Relaxed structures from a DFT study of the reaction C5H10F3OSi* + H* → C5H11F3OSi at a full inhibitor layer of (dimethylamino)dimethyl(3,3,3-trifluoropropyl)silane (bound by SiMe2(C2H4CF3)(NMe2) + H* → SiC5H10F3* + C2H7N; 0.7 per nm²) on methylated amorphous SiO2 (a model of SiOCH), with 2.8 Si-CH3 and 1.4 OH per nm²

They can include metastable forms and reference structures, such as a clean host or a free molecule. Learned potentials proposed many of the starting structures, and made any amorphous part.

A slab (C9F3H29O56Si30), relaxed in r2SCAN+rVV10 with the first 34 atoms held:
127
Lattice="12.0481 0 0 -0.1842 12.0409 0 0 0 30" pbc="T T F"
H 6.495 8.504 6
H 1.397 2.37 6.221
H 5.891 4.253 6.189
H 11.44 11.547 6.235
O 0.269 11.591 6.618
O 0.771 2.226 6.933
O 8.161 3.645 7.092
H 10.633 4.226 7.212
Si 6.606 3.958 7.436
Si 6.571 8.685 7.449
Si 0.771 0.764 7.654
O 7.192 10.182 7.744
H 2.94 4.14 7.884
Si 9.444 3.98 8.027
O 5.941 2.668 8.148
O 7.549 7.546 8.092
O 5.076 8.57 8.086
O 2.237 0.405 8.21
O 6.488 5.182 8.481
O 9.145 0.083 8.704
O 11.695 0.874 8.784
O 9.067 5.368 8.81
O 3.884 10.753 8.875
O 9.703 2.679 8.951
Si 7.654 6.183 8.968
Si 7.948 10.878 9.001
Si 3.326 0.06 9.346
Si 10.2 1.178 9.301
Si 4.285 9.267 9.312
O 8.806 9.659 9.647
O 2.968 8.441 9.835
O 6.863 11.426 10.101
O 5.329 9.28 10.562
O 2.308 11.819 10.685
Si 3.017 4.301 9.331
O 3.008 5.895 9.475
O 4.472 1.165 9.663
Si 5.368 2.515 9.673
O 4.386 3.748 9.988
O 1.804 3.601 10.15
O 7.298 6.467 10.513
Si 2.847 7.026 10.587
O 6.533 2.628 10.82
O 10.328 1.087 10.902
Si 9.198 9.479 11.213
O 1.412 6.79 11.309
O 11.724 3.268 11.534
O 10.679 10.021 11.479
O 4.134 7.037 11.589
Si 1.295 3.32 11.663
O 9.015 7.965 11.718
Si 7.094 11.472 11.716
Si 10.468 2.336 11.922
O 9.043 3.159 11.867
Si 7.669 7.092 11.948
Si 4.97 8.404 11.919
Si 7.582 2.413 12.043
Si 2 0.297 12.126
O 7.944 0.849 12.053
O 8.173 10.35 12.098
O 1.954 1.929 12.211
O 0.311 11.832 12.323
O 6.41 7.971 12.518
O 1.681 4.568 12.652
Si 1.163 6.117 12.774
Si 11.442 10.597 12.778
O 5.867 11.289 12.754
O 3.986 9.258 12.871
O 7.986 5.955 13.024
O 0.298 9.353 13.267
O 2.727 11.621 13.26
O 10.773 1.813 13.406
O 11.703 6.123 13.379
O 7.1 2.748 13.555
H 9.222 3.908 13.732
O 1.935 7.168 13.762
O 10.422 11.226 13.888
Si 3.356 10.288 13.953
Si 1.138 8.481 14.347
Si 5.965 11.261 14.42
Si 10.343 0.691 14.491
F 3.97 2.801 14.461
O 9.196 4.307 14.612
Si 8.493 5.783 14.564
H 7.035 9.108 14.687
H 8.261 10.368 14.738
O 8.793 0.974 14.822
Si 7.413 1.855 14.923
H 1.488 2.164 14.91
Si 11.273 6.512 14.941
O 9.684 6.849 14.927
O 2.269 9.505 14.881
O 6.247 0.731 14.967
O 4.517 10.748 14.951
C 7.252 10.113 15.051
H 6.228 5.442 15.431
O 0.044 7.882 15.378
H 2.595 0.95 15.546
C 3.313 2.911 15.629
C 2.17 1.939 15.735
F 2.908 4.199 15.727
C 7.092 6.041 15.722
H 6.794 7.091 15.697
O 11.249 0.893 15.785
H 11.426 4.207 15.771
C 11.755 5.185 16.119
H 7.21 10.101 16.143
H 0.791 5.179 16.242
C 7.378 2.765 16.514
F 4.223 2.727 16.613
H 6.544 3.459 16.58
H 8.308 3.299 16.692
H 1.176 10.827 16.714
H 7.357 5.796 16.751
C 1.451 2.003 17.081
H 11.31 5.371 17.1
Si 0.011 0.807 17.211
H 7.243 2.017 17.299
H 1.081 3.017 17.253
H 11.655 10.39 17.383
C 0.427 11.108 17.457
H 2.158 1.788 17.89
H 10.504 2.335 18.363
H 0.885 10.991 18.443
C 10.907 1.341 18.569
H 10.066 0.651 18.667
H 11.419 1.381 19.533

A slab (C4H18O55Si29), relaxed in r2SCAN+rVV10 with the first 34 atoms held:
106
Lattice="12.0481 0 0 -0.1842 12.0409 0 0 0 30" pbc="T T F"
H 6.495 8.504 6
H 1.397 2.37 6.221
H 5.891 4.253 6.189
H 11.44 11.547 6.235
O 0.269 11.591 6.618
O 0.771 2.226 6.933
O 8.161 3.645 7.092
H 10.633 4.226 7.212
Si 6.606 3.958 7.436
Si 6.571 8.685 7.449
Si 0.771 0.764 7.654
O 7.192 10.182 7.744
H 2.94 4.14 7.884
Si 9.444 3.98 8.027
O 5.941 2.668 8.148
O 7.549 7.546 8.092
O 5.076 8.57 8.086
O 2.237 0.405 8.21
O 6.488 5.182 8.481
O 9.145 0.083 8.704
O 11.695 0.874 8.784
O 9.067 5.368 8.81
O 3.884 10.753 8.875
O 9.703 2.679 8.951
Si 7.654 6.183 8.968
Si 7.948 10.878 9.001
Si 3.326 0.06 9.346
Si 10.2 1.178 9.301
Si 4.285 9.267 9.312
O 8.806 9.659 9.647
O 2.968 8.441 9.835
O 6.863 11.426 10.101
O 5.329 9.28 10.562
O 2.308 11.819 10.685
Si 3.103 4.291 9.337
O 3.168 5.885 9.47
O 4.467 1.143 9.63
Si 5.39 2.45 9.651
O 4.458 3.705 10.025
O 1.869 3.614 10.144
O 7.303 6.438 10.517
Si 2.873 7.014 10.559
O 6.623 2.305 10.705
O 10.342 1.16 10.891
O 1.387 6.728 11.146
Si 9.132 9.421 11.224
O 11.737 3.377 11.48
O 10.6 10 11.497
O 8.966 3.24 11.634
Si 1.317 3.352 11.645
O 4.089 7.076 11.637
Si 7.079 11.492 11.73
Si 10.428 2.52 11.792
O 8.978 7.918 11.753
Si 7.579 2.468 11.991
Si 7.657 6.987 11.998
Si 4.979 8.415 11.951
Si 1.909 0.287 12.102
O 8.07 10.294 12.092
O 1.886 1.926 12.19
O 8.195 0.822 12.31
O 0.192 11.866 12.274
O 6.403 7.904 12.527
O 1.708 4.608 12.618
Si 1.102 6.141 12.638
O 5.816 11.556 12.696
Si 11.275 10.695 12.785
O 4.077 9.32 12.937
O 7.975 5.811 13.023
O 11.632 6.075 13.19
O 2.569 11.559 13.231
O 10.51 1.937 13.29
O 6.83 2.852 13.312
O 0.035 9.53 13.533
O 1.794 7.29 13.566
Si 9.469 0.777 13.691
O 10.076 11.411 13.683
Si 3.305 10.314 13.977
Si 0.996 8.494 14.352
Si 5.835 11.642 14.416
Si 8.295 5.427 14.611
H 6.791 9.436 14.727
O 6.154 1.114 14.848
O 8.443 3.841 14.812
Si 11.293 6.236 14.819
H 8.12 10.582 14.794
O 8.611 1.27 14.911
Si 7.329 2.439 14.93
O 2.219 9.452 14.852
O 4.408 11.004 14.908
O 9.693 6.234 14.965
C 7.078 10.435 15.062
O -0.049 7.673 15.297
H 11.638 3.902 15.421
H 5.981 5.815 15.351
H 6.951 7.285 15.468
H 1.09 4.821 15.648
C 6.963 6.205 15.626
C 0.004 4.853 15.762
H 7.012 10.455 16.153
H 5.691 3.437 16.453
C 6.658 2.946 16.592
H 7.109 6.025 16.692
H 11.83 4.952 16.826
H 7.312 3.625 17.134
H 6.462 2.058 17.193
